Relaxed structures from a DFT study of the aqueous equilibrium [Cr(HO2)2(H2O)4]⁺ + HO2⁻ ⇌ [Cr(HO2)3(H2O)3] + H2O; ligand, in any protonation state: peroxide

They can include metastable forms and fragments. Learned potentials proposed many of the starting structures.

A dissolved species (1 Cr, 9 H and 9 O atoms, quartet), relaxed in B3LYP-D4 in a continuum of water:
19
pbc="F F F"
Cr -0.17 -0.152 -0.14
O -1.867 0.222 0.692
O -1.724 0.715 2.052
O -1.076 -0.313 -1.838
O -1.377 0.978 -2.435
O -0.428 -2.045 0.15
O 0.765 -2.835 -0.11
O 0.832 0.105 1.681
O 0.138 1.892 -0.467
O 1.69 -0.545 -1.032
H -1.843 1.676 1.948
H -2.317 1.107 -2.212
H 1.093 -3.035 0.785
H 1.236 -0.698 2.051
H 0.091 0.349 2.282
H 1.057 2.168 -0.624
H -0.344 2.026 -1.316
H 2.453 -0.106 -0.623
H 1.792 -1.508 -0.844

A dissolved species (1 Cr, 9 H and 9 O atoms, quartet), relaxed in B3LYP-D4 in a continuum of water:
19
pbc="F F F"
Cr -0.245 -0.19 -0.033
O -1.936 0.064 0.862
O -1.789 0.31 2.287
O -1.161 -0.108 -1.73
O -1.339 1.252 -2.217
O -0.521 -2.101 -0.018
O 0.686 -2.841 -0.351
O 0.748 -0.293 1.806
O 0.069 1.881 -0.063
O 1.636 -0.441 -0.922
H -1.914 1.274 2.354
H -0.79 1.264 -3.021
H 1.016 -3.123 0.521
H 0.033 -0.034 2.432
H 1.473 0.34 1.94
H 0.994 2.168 -0.145
H -0.374 2.129 -0.908
H 1.704 -1.423 -0.957
H 1.709 -0.127 -1.838

A dissolved species (1 Cr, 9 H and 9 O atoms, quartet), relaxed in B3LYP-D4 in a continuum of water:
19
pbc="F F F"
Cr -0.294 -0.184 -0.04
O -1.949 0.179 0.884
O -1.752 0.583 2.267
O -1.298 -0.417 -1.672
O -1.355 0.79 -2.482
O -0.525 -2.065 0.331
O 0.632 -2.863 -0.044
O 0.788 0.069 1.736
O -0.032 1.854 -0.448
O 1.508 -0.573 -1.035
H -1.923 1.542 2.237
H -0.749 0.584 -3.216
H 1.053 -3.048 0.814
H 0.077 0.365 2.351
H 1.459 0.771 1.736
H 0.885 2.157 -0.547
H -0.445 1.925 -1.34
H 2.298 -0.133 -0.68
H 1.621 -1.535 -0.853

A dissolved species (1 Cr, 7 H and 8 O atoms, quartet), relaxed in B3LYP-D4 in a continuum of water:
16
pbc="F F F"
Cr -0.003 -0.512 -0.11
O 0.696 -0.649 1.659
O 2.03 -0.093 1.783
O -0.47 -1.446 -1.966
O -0.04 -2.277 -0.842
O -2.379 0.417 1.099
O -1.797 -0.784 0.519
O 1.917 -0.186 -0.873
O -0.251 1.548 0.012
H 2.03 0.57 -1.474
H 1.861 0.798 2.138
H -1.144 1.628 0.421
H -0.273 2.048 -0.821
H -3.181 0.538 0.56
H -1.429 -1.622 -2.041
H 2.435 0.022 -0.064

A dissolved species with 12 outer waters (1 Cr, 33 H and 21 O atoms, quartet), relaxed in B3LYP-D4 in a continuum of water:
55
pbc="F F F"
Cr -0.935 -0.2 -0.215
O -2.59 0.328 0.666
O -2.485 0.505 2.1
O -1.823 0.072 -1.926
O -1.811 1.447 -2.393
O -1.624 -2.008 -0.16
O -0.696 -3.069 -0.485
O 0.022 -0.396 1.605
O -0.317 1.811 -0.215
O 0.852 -0.649 -1.152
H -2.25 1.47 2.174
H -2.634 1.81 -1.962
H -0.097 -3.089 0.303
H 0.313 -1.349 1.763
H -0.676 -0.184 2.259
H 0.658 2.015 -0.296
H -0.718 2.112 -1.063
H 1.641 -0.575 -0.562
H 0.965 -1.441 -1.752
O 1.209 1.352 -3.108
H 0.316 1.73 -3.168
H 1.086 0.599 -2.489
O -0.78 -3.869 3.707
H -0.681 -3.483 4.591
H -1.494 -3.335 3.268
O 3.055 4.983 -0.433
H 3.82 5.076 0.157
H 2.371 5.543 -0.032
O -1.661 3.062 1.858
H -1.044 3.371 2.539
H -1.094 2.741 1.12
O 2.257 2.37 -0.7
H 2.097 2.202 -1.655
H 2.544 3.31 -0.612
O -3.876 2.144 -0.798
H -3.452 1.524 -0.14
H -3.742 3.031 -0.431
O -2.637 -2.439 2.304
H -2.707 -1.519 2.613
H -2.268 -2.334 1.384
O -1.238 -1.513 -3.988
H -1.457 -0.886 -3.242
H -1.128 -0.951 -4.77
O 2.7 0.075 0.731
H 2.745 0.946 0.274
H 1.913 0.144 1.306
O 3.536 -2.479 1.505
H 4.098 -2.443 2.293
H 3.427 -1.544 1.226
O 0.835 -2.871 1.764
H 1.821 -2.869 1.806
H 0.459 -3.32 2.559
O 1.091 -2.515 -3.031
H 0.266 -2.195 -3.484
H 1.818 -2.245 -3.612
